Relaxed structures: In0.375Ga0.625As0.75P0.25/AlAs0.75P0.25 on GaAs(001)

Each layer is strained to the substrate's lattice, and an alloy is one quasirandom cell.

A superlattice of the two layers (Al24As37Ga13In11P11), relaxed in r2SCAN:
96
Lattice="7.9917 0 0 0 7.9917 0 0 0 34.3364" pbc="T T T"
In 0.055 0.016 0.746
Ga 0.017 3.986 0.732
Ga 3.975 4.018 0.682
In 3.943 7.966 0.701
As 5.978 4.003 2.085
As 2.011 3.924 2.158
As 5.979 7.975 2.246
P 2.015 0.088 2.312
Ga 2.012 1.991 3.679
In 2.004 6.004 3.73
In 5.972 2.03 3.77
In 5.982 5.951 3.798
As 0.124 1.995 5.223
As 3.863 1.994 5.269
As 0.021 6.002 5.375
As 3.969 6.001 5.407
Ga 0.073 0.044 6.717
Ga 0.046 3.955 6.662
Ga 3.945 3.957 6.705
Ga 3.909 0.04 6.761
As 6.008 3.891 8.007
As 6.006 0.105 8.055
As 1.977 3.992 8.124
P 1.971 0.005 8.161
Ga 1.95 1.981 9.497
Ga 6.047 2.02 9.535
Ga 1.949 6.01 9.503
In 6.033 5.973 9.549
P 0.021 2.064 10.865
As 3.982 2.058 10.859
P 0.126 5.92 10.976
As 3.868 5.931 10.981
Ga 0.058 3.955 12.292
In 0.086 0.034 12.384
Ga 3.944 3.951 12.374
In 3.914 0.044 12.478
As 6.017 3.981 13.664
As 1.977 3.874 13.829
As 6.024 7.983 13.91
P 1.969 0.114 14.057
Ga 1.981 2.01 15.426
In 6.016 2.058 15.411
In 6.009 5.912 15.4
In 1.986 5.969 15.38
As 3.911 2.03 16.922
As 0.091 2.031 16.973
As 0.006 5.961 17.035
As 3.994 5.962 17.005
Al 0.018 0.007 18.347
Al 3.982 0.018 18.312
Al 4.011 3.978 18.392
Al 7.98 3.989 18.429
As 5.983 0.013 19.714
P 5.982 3.987 19.734
As 2.014 4.002 19.803
As 2.014 7.985 19.766
Al 5.989 2.038 21.089
Al 5.95 5.958 21.092
Al 2.006 1.992 21.17
Al 2.05 6 21.198
As 4.026 2.003 22.533
As 7.965 2.004 22.521
P 4.034 5.991 22.516
As 7.962 5.992 22.502
Al 4.047 4.042 23.89
Al 7.944 4.004 23.919
Al 4.054 7.948 23.879
Al 7.938 7.987 23.908
As 2.006 7.986 25.246
As 2.006 4.006 25.257
P 5.989 4.005 25.265
P 5.989 7.986 25.255
Al 5.989 1.993 26.568
Al 5.995 6.002 26.576
Al 2.004 2 26.652
Al 1.999 5.996 26.661
As 4.026 1.995 28.021
As 7.963 1.995 28.023
As 4.025 6.001 28.017
As 7.964 6.001 28.018
Al 4.056 4 29.414
Al 7.931 4.007 29.423
Al 4.014 7.991 29.43
Al 7.975 7.984 29.439
As 2.003 4.008 30.738
P 5.987 4.014 30.798
As 2.004 7.98 30.83
As 5.988 7.975 30.871
Al 1.997 2.04 32.163
Al 5.993 2.07 32.16
Al 2.042 5.948 32.21
Al 5.95 5.92 32.233
As 0.002 2.096 33.547
As 3.992 2.091 33.541
As 0.019 5.902 33.575
P 3.977 5.894 33.572
